Relaxed point defects in CaBi4O9 (Cmc21)

Each is one defect in a periodic cell, named by the atoms that it adds and removes. Nearby atoms may have rearranged, and its site needn't be the most stable one. Unless it was free, the lattice is the bulk crystal's, which may come from another functional.

One O vacancy (Bi32Ca8O71, charge -1, atomic moments summing to 0.9 μB), relaxed in r2SCAN:
111
Lattice="0 0 -11.2837 0 -11.1941 -5.6418 -12.8814 2.7985 -5.6418" pbc="T T T"
O -11.444 -8.175 -21.163
Bi -10.717 -7.006 -19.616
O -8.688 -7.473 -19.538
O -6.404 -8.479 -18.528
O -11.446 -2.965 -18.365
O -11.447 -8.575 -18.256
Bi -5.165 -9.992 -17.315
Bi -7.622 -7.188 -17.311
Ca -12.857 -1.508 -17.026
Bi -10.642 -4.31 -16.82
O -4.119 -6.508 -16.73
O -8.66 -3.642 -16.675
O -12.878 0.819 -16.507
O -6.43 -8.311 -15.723
O -6.433 -5.526 -15.743
O -6.387 -2.706 -15.728
O -11.385 -8.07 -15.562
O -11.378 -2.653 -15.567
O -2.313 -7.868 -14.796
O -10.609 0.504 -14.787
O -10.585 -5.111 -14.709
Bi -7.693 -3.994 -14.553
Bi -5.178 -6.804 -14.501
Bi -5.184 -1.23 -14.497
Bi -7.656 1.569 -14.514
Ca -12.857 -4.158 -14.256
Ca -0.001 -6.913 -14.192
Ca -12.877 1.464 -14.181
Bi -10.739 -1.426 -13.961
O -4.146 -10.27 -13.933
Bi -2.166 -9.776 -13.918
O -8.748 -7.498 -13.85
Bi -10.727 -6.981 -13.874
O -4.124 -4.662 -13.898
Bi -2.133 -4.19 -13.9
O -8.741 -1.855 -13.91
O -0.054 -9.226 -13.659
O -12.871 -0.855 -13.732
O -6.416 -8.476 -12.913
O -6.423 -5.685 -12.905
O -6.43 -2.856 -12.917
O -6.432 -0.074 -12.903
O -11.453 -8.629 -12.692
O -1.463 -5.835 -12.692
O -11.447 -3.036 -12.713
O -2.426 -8.94 -11.966
O -2.301 -3.314 -11.951
O -10.612 -0.501 -12.009
O -10.624 -6.117 -11.911
Bi -5.182 -9.982 -11.701
Bi -7.667 -7.173 -11.698
Bi -5.192 -4.355 -11.7
Bi -7.686 -1.563 -11.696
Ca -0.137 -9.913 -11.359
Ca -12.879 -1.452 -11.407
Bi -2.16 -7.038 -11.088
O -4.129 -6.501 -11.061
Bi -10.739 -4.178 -11.099
O -8.744 -3.711 -11.098
Bi -2.129 -1.418 -11.079
O -4.115 -0.94 -11.072
Bi -10.733 1.387 -11.083
O -8.74 1.839 -11.064
O -0.127 -7.611 -10.917
O -6.414 -8.319 -10.092
O -6.433 -5.497 -10.089
O -6.44 -2.705 -10.103
O -6.438 0.074 -10.093
O -1.434 -5.376 -9.872
O -11.446 -2.516 -9.907
O -1.43 0.221 -9.855
O -10.588 -5.028 -9.163
O -2.369 -7.891 -9.113
O -2.275 -2.296 -9.131
O -10.617 0.533 -9.132
Bi -5.177 -6.807 -8.88
Bi -7.685 -4 -8.892
Bi -5.192 -1.225 -8.861
Bi -7.671 1.559 -8.858
O -4.122 -4.668 -8.262
Bi -2.131 -4.21 -8.287
O -8.755 -1.851 -8.274
Bi -10.752 -1.389 -8.275
O -4.132 -10.27 -8.219
Bi -2.155 -9.776 -8.24
O -0.029 -9.242 -8.052
O -6.435 -5.687 -7.253
O -6.426 -2.877 -7.287
O -6.433 -0.076 -7.292
O -1.423 -5.846 -7.067
O -1.472 -0.252 -7.043
O -2.292 -8.91 -6.288
O -2.273 -3.332 -6.337
O -10.587 -0.496 -6.327
Bi -5.188 -4.369 -6.051
Bi -7.687 -1.602 -6.043
Ca -0.013 -9.849 -5.732
Bi -2.133 -6.989 -5.45
Bi -2.161 -1.434 -5.45
O -4.142 -0.958 -5.455
Bi -10.74 1.385 -5.454
O -8.757 1.884 -5.411
O -0.009 -7.546 -5.222
O -0.016 -1.948 -5.227
O -6.426 0.08 -4.439
O -1.435 -5.343 -4.233
O -1.489 0.216 -4.203
O -2.321 -2.296 -3.505
Ca -0.019 -1.314 -2.921
O -0.028 -3.593 -2.411
O -1.446 -0.237 -1.393

One interstitial Ca atom (Bi32Ca9O72, charge +2), loosely relaxed in r2SCAN:
113
Lattice="0 0 -11.2837 0 -11.1941 -5.6418 -12.8814 2.7985 -5.6418" pbc="T T T"
O -11.415 -8.152 -21.138
Ca -12.857 -4.112 -19.82
O -8.707 -7.44 -19.584
Bi -10.686 -6.979 -19.543
O -12.802 -6.403 -19.261
O -6.496 -8.502 -18.678
O -11.385 -8.618 -18.32
O -11.435 -3.013 -18.331
O -10.536 -6.096 -17.595
Bi -7.637 -7.21 -17.328
Ca -12.873 -1.457 -17.017
Ca -12.805 -7.046 -16.933
Bi -10.735 -4.188 -16.741
O -8.761 -3.683 -16.716
O -4.052 -6.638 -16.628
O -12.87 -4.73 -16.519
O -12.871 0.852 -16.517
O -6.492 -2.735 -15.79
Ca -4.117 -8.904 -15.72
O -6.328 -8.302 -15.736
O -6.454 -5.479 -15.695
O -11.395 -8.164 -15.482
O -11.438 -2.555 -15.512
O -2.241 -7.979 -14.814
O -10.594 -5.073 -14.789
O -10.551 0.511 -14.815
Bi -5.207 -1.335 -14.711
Bi -7.79 1.582 -14.671
Bi -7.778 -3.989 -14.535
Bi -5.249 -6.543 -14.29
Ca -12.856 -4.121 -14.209
Ca -12.823 1.463 -14.194
O -3.991 -10.215 -13.905
O -8.73 -7.424 -13.888
Bi -10.719 -6.969 -13.9
O -4.157 -4.544 -13.898
Bi -2.135 -4.167 -13.877
O -8.792 -1.922 -13.87
Bi -10.755 -1.384 -13.921
Bi -1.966 -9.82 -13.767
O -12.865 -0.818 -13.705
O -6.667 -0.232 -13.183
O -6.423 -8.417 -12.925
O -6.48 -2.897 -12.883
O -6.5 -5.584 -12.827
O -11.443 -8.599 -12.683
O -1.468 -5.837 -12.693
O -11.432 -3.024 -12.678
Bi -5.394 0.988 -12.178
O -10.606 -6.091 -11.952
O -10.585 -0.495 -11.977
O -2.225 -8.923 -11.874
O -2.272 -3.293 -11.935
Bi -5.224 -9.919 -11.686
Bi -7.732 -7.167 -11.699
Bi -7.801 -1.659 -11.689
Bi -5.251 -4.247 -11.585
Ca -12.867 -7.053 -11.365
Ca -12.844 -1.42 -11.374
Bi -2.139 -6.986 -11.06
O -4.132 -6.537 -11.094
Bi -10.726 -4.189 -11.086
O -8.732 -3.751 -11.07
Bi -2.117 -1.383 -11.068
O -4.083 -0.835 -11.066
Bi -10.704 1.4 -11.079
O -8.71 1.861 -11.096
O -12.872 -4.754 -10.863
O -12.852 0.853 -10.838
O -6.436 -8.33 -10.163
O -6.418 0.08 -10.156
O -6.441 -5.497 -10.07
O -6.45 -2.74 -10.083
O -1.437 -5.344 -9.858
O -11.426 -2.555 -9.871
O -1.424 0.269 -9.835
O -2.288 -7.864 -9.104
O -10.598 -5.073 -9.145
O -2.27 -2.252 -9.122
O -10.566 0.517 -9.138
Bi -5.19 -6.837 -8.917
Bi -5.219 -1.229 -8.902
Bi -7.639 1.578 -8.92
Bi -7.692 -4.054 -8.829
Ca -12.866 1.478 -8.537
Bi -2.139 -9.775 -8.256
Bi -2.134 -4.158 -8.27
O -8.745 -1.874 -8.286
Bi -10.732 -1.383 -8.272
O -4.108 -4.684 -8.238
O -0.006 -9.215 -8.047
O -12.874 -0.829 -8.043
O -6.419 -5.699 -7.252
O -6.416 -2.881 -7.286
O -6.425 -0.035 -7.347
O -1.383 -5.787 -7.068
O -1.332 -0.267 -6.986
O -2.389 -8.871 -6.289
O -2.242 -3.309 -6.309
O -10.586 -0.501 -6.329
Bi -5.203 -4.367 -6.071
Bi -7.703 -1.54 -6.131
Bi -2.033 -6.917 -5.469
O -4.111 -0.981 -5.493
Bi -10.754 1.403 -5.471
O -8.764 1.879 -5.516
Bi -2.112 -1.417 -5.412
O -6.453 0.072 -4.569
O -1.409 -5.328 -4.198
O -1.428 0.235 -4.197
O -2.284 -2.273 -3.467
O -4.131 0.881 -2.787
O -1.437 -0.198 -1.381

One interstitial Ca atom (Bi32Ca9O72, charge +3, atomic moments summing to 0.9 μB), loosely relaxed in r2SCAN:
113
Lattice="0 0 -11.2837 0 -11.1941 -5.6418 -12.8814 2.7985 -5.6418" pbc="T T T"
O -11.414 -8.155 -21.13
Ca -12.861 -4.114 -19.817
O -8.704 -7.443 -19.582
Bi -10.685 -6.98 -19.54
O -12.794 -6.404 -19.247
O -6.502 -8.48 -18.702
O -11.35 -8.634 -18.305
O -11.441 -3.018 -18.326
O -10.522 -6.1 -17.593
Bi -7.628 -7.158 -17.363
Ca -12.875 -1.457 -17.01
Ca -12.797 -7.049 -16.924
Bi -10.738 -4.194 -16.74
O -8.762 -3.684 -16.722
O -4.06 -6.657 -16.62
O -12.866 -4.735 -16.51
O -12.879 0.853 -16.508
O -6.501 -2.738 -15.799
Ca -4.101 -8.995 -15.724
O -6.299 -8.26 -15.744
O -6.436 -5.471 -15.716
O -11.407 -8.179 -15.472
O -11.437 -2.567 -15.505
O -2.254 -8 -14.817
O -10.562 -5.099 -14.789
O -10.54 0.504 -14.815
Bi -5.216 -1.349 -14.721
Bi -7.807 1.587 -14.703
Bi -7.576 -9.54 -14.585
Bi -7.775 -4.008 -14.545
Bi -5.191 -6.523 -14.338
Ca -12.859 -4.123 -14.201
Ca -12.814 1.464 -14.185
O -3.986 -10.234 -13.863
O -8.745 -7.561 -13.897
Bi -10.734 -6.987 -13.897
O -4.157 -4.528 -13.912
Bi -2.132 -4.162 -13.876
O -8.802 -1.945 -13.862
Bi -10.763 -1.386 -13.919
Bi -1.958 -9.823 -13.749
O -12.866 -0.816 -13.698
O -6.667 -0.234 -13.197
O -6.439 -8.452 -12.95
O -6.486 -5.611 -12.852
O -6.488 -2.911 -12.904
O -11.458 -8.601 -12.673
O -1.472 -5.834 -12.689
O -11.438 -3.024 -12.674
Bi -5.388 1.024 -12.246
O -10.57 -6.098 -11.963
O -10.559 -0.497 -11.971
O -2.229 -8.926 -11.86
O -2.295 -3.277 -11.936
Bi -5.219 -9.951 -11.683
Bi -7.719 -7.149 -11.683
Bi -7.828 -1.679 -11.735
Bi -5.247 -4.26 -11.61
Ca -12.87 -7.059 -11.356
Ca -12.853 -1.43 -11.369
Bi -2.137 -6.984 -11.057
O -4.13 -6.528 -11.095
Bi -10.73 -4.193 -11.088
O -8.735 -3.739 -11.078
Bi -2.127 -1.373 -11.054
Bi -10.708 1.383 -11.051
O -4.074 -0.734 -11.02
O -8.697 1.872 -10.981
O -12.871 -4.761 -10.861
O -12.847 0.838 -10.821
O -6.438 -8.323 -10.19
O -6.455 -5.496 -10.095
O -6.445 -2.707 -10.093
O -6.395 0.174 -10.11
O -1.437 -5.345 -9.854
O -11.428 -2.557 -9.869
O -1.42 0.27 -9.818
O -10.584 -5.078 -9.152
O -2.291 -7.862 -9.102
O -2.295 -2.251 -9.114
O -10.525 0.516 -9.108
Bi -5.18 -6.815 -8.938
Bi -5.228 -1.234 -8.88
Bi -7.701 -4.026 -8.85
Ca -12.88 1.475 -8.524
Bi -2.136 -9.774 -8.258
Bi -2.138 -4.161 -8.269
O -8.754 -1.893 -8.272
Bi -10.737 -1.392 -8.265
O -4.116 -4.678 -8.248
O -0.004 -9.217 -8.042
O -12.876 -0.828 -8.038
O -6.493 0.006 -7.377
O -6.421 -5.675 -7.265
O -6.416 -2.854 -7.286
O -1.394 -5.791 -7.063
O -1.312 -0.269 -6.972
O -2.392 -8.877 -6.294
O -2.251 -3.308 -6.308
O -10.589 -0.508 -6.321
Bi -5.196 -4.341 -6.085
Bi -7.743 -1.556 -6.119
Bi -2.042 -6.926 -5.465
O -4.115 -0.966 -5.506
Bi -10.762 1.397 -5.468
O -8.775 1.894 -5.515
Bi -2.113 -1.418 -5.411
O -6.459 0.062 -4.585
O -1.417 -5.337 -4.192
O -1.43 0.232 -4.194
O -2.292 -2.27 -3.47
O -4.136 0.892 -2.811
O -1.449 -0.197 -1.376

One interstitial Bi atom (Bi33Ca8O72, charge +1), loosely relaxed in r2SCAN:
113
Lattice="0 0 -11.2837 0 -11.1941 -5.6418 -12.8814 2.7985 -5.6418" pbc="T T T"
O -11.453 -8.133 -21.177
O -8.737 -7.483 -19.552
Bi -10.729 -7.001 -19.573
O -12.877 -6.439 -19.356
O -6.437 -8.482 -18.55
O -11.405 -8.626 -18.38
O -11.415 -3.087 -18.314
O -10.551 -6.187 -17.605
Bi -5.178 -9.965 -17.299
Bi -7.707 -7.207 -17.329
Ca -12.879 -7.139 -17.035
Bi -10.686 -4.291 -16.77
O -4.179 -6.587 -16.718
O -8.711 -3.769 -16.736
O -12.879 -4.808 -16.581
O -6.453 -8.341 -15.689
O -6.466 -5.551 -15.709
O -6.356 -2.797 -15.703
O -11.367 -2.656 -15.558
O -11.355 -8.177 -15.51
O -2.265 -7.879 -14.751
O -10.58 -5.114 -14.811
O -10.574 0.588 -14.784
Bi -7.655 -4.054 -14.474
Bi -7.683 1.557 -14.486
Bi -5.253 -6.872 -14.447
Bi -5.205 -1.238 -14.435
Ca 0.001 -6.947 -14.188
O -8.513 -1.772 -14.083
Bi -10.48 -1.386 -14.147
O -4.148 -10.247 -13.917
Bi -2.148 -9.797 -13.932
O -8.705 -7.471 -13.879
Bi -10.682 -6.983 -13.914
O -4.273 -4.628 -13.856
O -12.879 -6.541 -13.75
Bi -2.301 -4.233 -13.708
O -6.434 -8.493 -12.894
O -6.503 -5.694 -12.893
O -11.285 -3.116 -12.876
O -6.429 -2.874 -12.863
O -6.419 -0.094 -12.867
O -11.388 -8.615 -12.681
O -1.466 -5.88 -12.668
O -10.715 -0.516 -12.194
O -2.317 -8.988 -11.962
O -10.612 -6.085 -11.967
O -2.409 -3.323 -11.798
Bi -5.181 -9.974 -11.663
Bi -7.723 -7.208 -11.655
Bi -5.272 -4.412 -11.615
Bi -7.626 -1.558 -11.6
Ca -12.875 -6.991 -11.394
Ca -0.003 -4.271 -11.212
Bi -10.685 1.381 -11.154
Bi -2.196 -7.092 -11.127
O -4.18 -6.599 -11.106
O -8.714 -3.727 -11.069
Bi -2.149 -1.362 -11.078
O -4.137 -0.881 -11.06
O -8.684 1.758 -11.118
O -12.878 -4.588 -10.979
Bi -10.689 -4.196 -11.048
O -0.003 -1.931 -10.859
O -6.431 -8.361 -10.086
O -6.527 -5.569 -10.053
O -6.432 -2.726 -10.058
O -6.452 0.054 -10.071
O -1.522 -5.454 -9.92
O -1.416 0.262 -9.889
O -11.371 -2.526 -9.784
O -2.299 -7.911 -9.168
O -10.871 0.332 -9.236
O -10.6 -5.084 -9.113
O -2.323 -2.213 -9.148
Bi -5.249 -6.868 -8.852
Bi -7.65 -4.038 -8.783
Bi -5.173 -1.206 -8.833
Bi -7.664 1.542 -8.817
Ca 0.001 -7.078 -8.687
Bi -2.405 -4.188 -8.501
Ca -0.001 -1.36 -8.535
Ca -12.878 1.73 -8.508
O -4.365 -4.604 -8.435
O -0.004 -3.8 -8.425
Bi -2.195 -9.78 -8.27
O -4.178 -10.249 -8.227
O -8.619 -1.796 -8.213
Bi -10.598 -1.428 -8.062
O -12.869 -0.816 -7.707
O -1.598 -5.918 -7.231
O -6.481 -5.689 -7.231
O -6.395 -2.895 -7.219
O -6.435 -0.07 -7.246
O -1.479 -0.231 -7.1
O -2.173 -3.31 -6.551
Bi -0.001 -4.619 -6.502
O -2.257 -8.892 -6.32
O -10.482 -0.536 -6.144
Bi -5.245 -4.399 -5.965
Bi -7.607 -1.582 -5.964
Bi -2.199 -1.411 -5.511
O -4.193 -1.007 -5.461
Bi -2.191 -7.003 -5.407
O -0.001 -1.757 -5.406
Bi -10.734 1.428 -5.435
O -8.737 1.866 -5.43
O -6.42 0.038 -4.416
Ca -0.009 -3.563 -4.151
O -1.523 0.22 -4.224
O -1.524 -5.327 -4.149
O -2.018 -2.47 -3.593
O -1.491 -0.221 -1.402

One interstitial Bi atom (Bi33Ca8O72, charge +3), loosely relaxed in r2SCAN:
113
Lattice="0 0 -11.2837 0 -11.1941 -5.6418 -12.8814 2.7985 -5.6418" pbc="T T T"
O -11.554 -8.118 -21.136
Bi -10.771 -6.967 -19.532
O -8.779 -7.502 -19.432
O -6.368 -8.53 -18.625
O -11.555 -8.509 -18.383
O -11.555 -3.03 -18.298
Bi -5.022 -10.092 -17.661
O -10.627 -6.068 -17.585
Bi -7.465 -7.165 -17.334
Bi -10.799 -4.188 -16.726
O -8.811 -3.656 -16.745
Bi -10.873 1.379 -16.518
O -5.759 -8.242 -15.957
O -6.445 -5.517 -15.757
O -6.523 -2.745 -15.782
O -11.479 -2.523 -15.524
O -11.412 -8.083 -15.428
O -2.417 -7.83 -14.832
O -10.576 -4.977 -14.755
Bi -6.351 -9.687 -14.622
Bi -5.249 -1.364 -14.57
O -10.612 0.516 -14.636
Bi -7.694 1.582 -14.564
Bi -4.972 -6.534 -14.523
Bi -7.757 -4.05 -14.528
Ca -0.087 -6.92 -14.197
O -4.243 -10.222 -14.014
O -4.18 -4.446 -13.979
Bi -2.207 -9.719 -13.947
Bi -10.864 -6.838 -13.889
Bi -2.143 -4.133 -13.937
O -8.792 -1.943 -13.893
Bi -10.788 -1.439 -13.867
O -0.1 -9.173 -13.739
O -8.914 -7.496 -13.712
O -6.485 -2.902 -12.959
O -6.493 -0.133 -13.038
O -6.394 -8.456 -12.907
O -6.454 -5.625 -12.894
O -1.55 -5.83 -12.727
O -11.525 -3.087 -12.687
O -2.407 -8.885 -11.993
O -2.257 -3.325 -11.981
O -10.607 -0.595 -11.98
O -10.679 -6.118 -11.904
Bi -7.757 -1.597 -11.791
Bi -7.626 -7.041 -11.65
Bi -5.218 -4.296 -11.68
Bi -5.159 -10.039 -11.515
Ca -0.018 -9.872 -11.415
Ca -0.081 -4.273 -11.363
O -4.142 -1.154 -11.196
Bi -10.567 1.456 -11.201
Bi -2.194 -6.996 -11.113
O -4.179 -6.491 -11.075
Bi -10.807 -4.193 -11.08
O -8.803 -3.731 -11.079
Bi -2.135 -1.418 -11.13
O -8.886 -9.26 -10.988
O -0.055 -7.556 -10.866
O -0.052 -1.992 -10.773
O -6.194 -0.142 -10.207
O -6.395 -8.339 -10.148
O -6.493 -5.536 -10.107
O -6.452 -2.812 -10.139
O -1.522 -5.356 -9.881
O -11.512 -2.579 -9.866
O -1.561 0.253 -9.887
O -8.26 1.678 -9.855
O -2.36 -7.878 -9.17
O -2.379 -2.281 -9.172
O -10.743 0.43 -9.156
O -10.615 -5.07 -9.13
Bi -5.075 -1.565 -8.966
Bi -5.15 -6.795 -8.939
Bi -7.782 -4.048 -8.908
Ca -0.086 -6.866 -8.586
Ca -12.877 1.488 -8.644
Ca -0.112 -1.322 -8.44
Bi -2.12 -9.766 -8.304
O -4.204 -4.56 -8.312
Bi -2.183 -4.168 -8.278
O -8.851 -1.904 -8.244
Bi -10.847 -1.462 -8.241
O -0.062 -3.653 -8.072
O -0.059 -9.134 -7.957
Bi -9.205 1.477 -7.87
O -6.489 -2.84 -7.36
O -6.458 0.034 -7.384
O -6.454 -5.684 -7.248
O -1.495 -5.805 -7.075
O -1.598 -0.172 -7.081
O -11.223 2.392 -7.119
O -2.442 -8.856 -6.38
O -2.343 -3.288 -6.336
O -10.541 -0.409 -6.346
Bi -5.201 -4.289 -6.088
Bi -7.79 -1.647 -6.094
Ca -0.097 -9.802 -5.666
Ca -0.019 -4.184 -5.734
Bi -2.154 -6.956 -5.479
Bi -2.149 -1.389 -5.461
O -4.167 -0.972 -5.467
O -4.061 -6.238 -5.381
O -0.012 -1.847 -5.357
O -0.08 -7.545 -5.208
O -6.475 0.04 -4.505
O -1.453 -5.321 -4.226
O -1.436 0.274 -4.246
O -2.265 -2.229 -3.502
O -4.101 0.871 -2.789
O -0.031 -3.614 -2.389
O -1.385 -0.19 -1.397

One interstitial Bi atom (Bi33Ca8O72, charge +5), loosely relaxed in r2SCAN:
113
Lattice="0 0 -11.2837 0 -11.1941 -5.6418 -12.8814 2.7985 -5.6418" pbc="T T T"
O -11.495 -8.196 -21.211
Ca -12.845 -4.129 -19.923
Bi -10.791 -7.08 -19.62
O -8.796 -7.503 -19.544
O -12.833 -6.423 -19.349
O -6.474 -8.423 -18.625
O -11.086 -3.252 -18.497
O -11.495 -8.601 -18.328
O -10.31 -5.827 -17.876
Bi -5.245 -9.949 -17.349
Bi -7.743 -7.26 -17.31
O -8.853 -3.741 -16.89
O -8.768 -9.27 -16.744
O -4.17 -6.578 -16.62
O -12.871 -4.808 -16.475
Bi -10.844 -4.212 -16.546
O -6.484 -8.338 -15.732
O -6.428 -2.777 -15.653
O -11.41 -8.08 -15.579
O -6.445 -5.568 -15.55
O -11.482 -2.508 -15.52
O -2.198 -7.847 -14.788
O -10.598 0.531 -14.809
O -10.574 -5.071 -14.674
Bi -5.161 -1.177 -14.479
Bi -7.765 1.516 -14.501
Bi -5.229 -7.033 -14.425
Bi -7.679 -4.093 -14.311
O -4.169 -10.036 -13.984
Bi -2.132 -9.749 -13.95
Bi -10.782 -7.021 -13.892
O -4.119 -4.696 -13.947
Bi -2.113 -4.195 -13.938
O -8.728 -1.805 -13.86
Bi -10.735 -1.349 -13.905
O -8.782 -7.475 -13.838
O -6.495 -8.472 -12.928
O -6.494 -5.694 -12.894
O -6.382 -2.918 -12.905
O -6.496 -0.065 -12.943
O -11.495 -8.659 -12.715
O -1.349 -5.812 -12.683
O -11.508 -2.961 -12.743
O -2.225 -8.902 -11.999
O -10.648 -6.141 -11.965
O -2.35 -3.304 -12.009
O -10.556 -0.488 -11.955
Bi -5.068 -4.45 -11.875
Bi -5.195 -9.915 -11.674
Bi -7.804 -7.208 -11.724
Bi -7.721 -1.651 -11.723
O -8.74 -3.774 -11.452
Ca -0.082 -9.906 -11.395
Ca -0.051 -4.197 -11.35
Bi -10.713 -4.171 -11.23
Bi -2.131 -7.004 -11.138
O -4.163 -6.724 -11.142
Bi -2.164 -1.386 -11.134
O -4.123 -0.81 -11.104
Bi -10.76 1.418 -11.116
O -12.877 -4.696 -10.977
O -0.051 -1.947 -10.895
O -6.426 -8.467 -10.144
O -6.09 -2.74 -10.094
O -6.45 0.123 -10.093
O -6.344 -5.725 -9.928
O -1.481 -5.363 -9.89
O -11.379 -2.555 -9.895
O -1.471 0.246 -9.884
O -10.595 -5.141 -9.281
O -2.339 -7.886 -9.2
O -2.369 -2.284 -9.192
O -10.565 0.595 -9.154
Bi -5.023 -7.3 -8.989
Bi -5.028 -0.928 -8.88
Bi -7.743 1.532 -8.857
Bi -6.06 -4.152 -8.626
Ca -0.05 -1.32 -8.58
Ca -0.096 -6.941 -8.486
O -4.208 -10.09 -8.385
O -4.101 -4.785 -8.359
Bi -2.173 -9.786 -8.298
Bi -2.114 -4.147 -8.295
O -8.823 -1.975 -8.265
Bi -10.769 -1.293 -8.321
O -0.039 -9.251 -8.09
O -0.004 -3.6 -8.084
O -12.863 -0.84 -8.044
Bi -9.104 -4.163 -7.818
O -6.457 -0.008 -7.257
O -1.536 -5.793 -7.07
O -6.086 -2.72 -7.119
O -1.521 -0.227 -7.095
O -6.452 -5.402 -6.995
O -2.317 -8.878 -6.359
O -2.314 -3.297 -6.36
O -10.623 -0.551 -6.335
Bi -7.539 -1.464 -5.932
Ca -0.043 -9.831 -5.762
Ca -0.007 -4.244 -5.753
Bi -2.168 -6.99 -5.458
Bi -5.095 -4.402 -5.478
Bi -2.186 -1.398 -5.477
Bi -10.774 1.372 -5.49
O -8.781 1.852 -5.459
O -4.164 -0.904 -5.406
O -0.009 -1.929 -5.26
O -6.483 0.011 -4.485
O -1.438 -5.346 -4.251
O -1.482 0.221 -4.242
O -2.295 -2.316 -3.54
Ca -0.05 -1.312 -2.954
O -1.498 -0.226 -1.45

One interstitial Bi atom (Bi33Ca8O72, charge +2, atomic moments summing to 0.9 μB), loosely relaxed in r2SCAN:
113
Lattice="0 0 -11.2837 0 -11.1941 -5.6418 -12.8814 2.7985 -5.6418" pbc="T T T"
O -11.451 -8.139 -21.174
Ca -12.88 -4.152 -19.824
O -8.737 -7.483 -19.552
Bi -10.726 -7.002 -19.575
O -12.877 -6.449 -19.357
O -6.438 -8.483 -18.548
O -11.406 -8.63 -18.378
O -11.414 -3.079 -18.313
O -10.562 -6.179 -17.61
Bi -5.18 -9.965 -17.294
Bi -7.705 -7.202 -17.326
Ca -12.879 -7.129 -17.038
Bi -10.685 -4.285 -16.769
O -4.168 -6.58 -16.717
O -8.714 -3.768 -16.732
O -12.88 -4.793 -16.583
O -6.458 -8.348 -15.69
O -6.467 -5.558 -15.709
O -6.363 -2.798 -15.698
O -11.369 -2.646 -15.552
O -11.361 -8.186 -15.52
O -2.255 -7.877 -14.76
O -10.59 -5.113 -14.811
O -10.584 0.575 -14.789
Bi -7.654 -4.063 -14.467
Bi -7.679 1.552 -14.485
Bi -5.256 -6.881 -14.446
Bi -5.208 -1.247 -14.425
O -8.523 -1.778 -14.065
Bi -10.483 -1.388 -14.14
O -4.147 -10.246 -13.915
Bi -2.151 -9.797 -13.934
O -8.709 -7.469 -13.878
Bi -10.682 -6.985 -13.921
O -4.27 -4.626 -13.867
O -12.878 -6.546 -13.761
Bi -2.302 -4.239 -13.721
O -6.434 -8.494 -12.892
O -6.497 -5.695 -12.89
O -11.293 -3.108 -12.872
O -6.431 -2.874 -12.862
O -6.418 -0.094 -12.866
O -11.389 -8.604 -12.682
O -1.466 -5.873 -12.668
O -10.718 -0.526 -12.176
O -2.306 -8.98 -11.967
O -10.621 -6.076 -11.972
O -2.4 -3.319 -11.824
Bi -5.182 -9.969 -11.661
Bi -7.719 -7.205 -11.652
Bi -5.272 -4.407 -11.61
Bi -7.625 -1.555 -11.593
Ca -12.876 -6.996 -11.393
Ca -0.003 -4.267 -11.212
Bi -10.691 1.384 -11.159
Bi -2.197 -7.086 -11.127
O -4.177 -6.595 -11.101
O -8.724 -3.723 -11.063
Bi -2.15 -1.36 -11.084
O -4.136 -0.891 -11.061
O -8.696 1.74 -11.115
O -12.878 -4.601 -10.973
Bi -10.692 -4.195 -11.05
O -0.003 -1.925 -10.87
O -6.43 -8.363 -10.087
O -6.52 -5.568 -10.05
O -6.432 -2.733 -10.056
O -6.449 0.05 -10.069
O -1.521 -5.445 -9.913
O -1.42 0.256 -9.887
O -11.383 -2.523 -9.791
O -2.288 -7.912 -9.168
O -2.311 -2.228 -9.153
O -10.876 0.342 -9.239
O -10.612 -5.081 -9.121
Bi -5.249 -6.874 -8.845
Bi -7.648 -4.044 -8.779
Bi -5.174 -1.214 -8.829
Bi -7.663 1.533 -8.811
Ca 0.001 -7.075 -8.682
Bi -2.402 -4.19 -8.495
Ca -0.001 -1.354 -8.543
Ca -12.878 1.735 -8.502
O -4.356 -4.605 -8.42
O -0.007 -3.788 -8.411
Bi -2.195 -9.783 -8.277
O -4.175 -10.246 -8.228
O -8.621 -1.791 -8.223
Bi -10.596 -1.433 -8.075
O -12.87 -0.819 -7.704
O -1.59 -5.911 -7.228
O -6.481 -5.689 -7.229
O -6.399 -2.893 -7.218
O -6.432 -0.071 -7.244
O -1.478 -0.235 -7.098
Bi 0.001 -4.604 -6.492
O -2.175 -3.322 -6.533
O -2.246 -8.884 -6.327
O -10.491 -0.53 -6.169
Bi -5.248 -4.393 -5.959
Bi -7.604 -1.578 -5.958
Bi -2.192 -1.41 -5.516
O -4.181 -1.022 -5.459
Bi -2.188 -7.001 -5.41
O -0.003 -1.781 -5.429
Bi -10.732 1.431 -5.441
O -8.737 1.861 -5.43
O -6.415 0.032 -4.417
O -1.511 -5.324 -4.155
O -1.516 0.21 -4.234
Ca -0.01 -3.554 -4.145
O -2.015 -2.459 -3.593
O -1.488 -0.209 -1.402
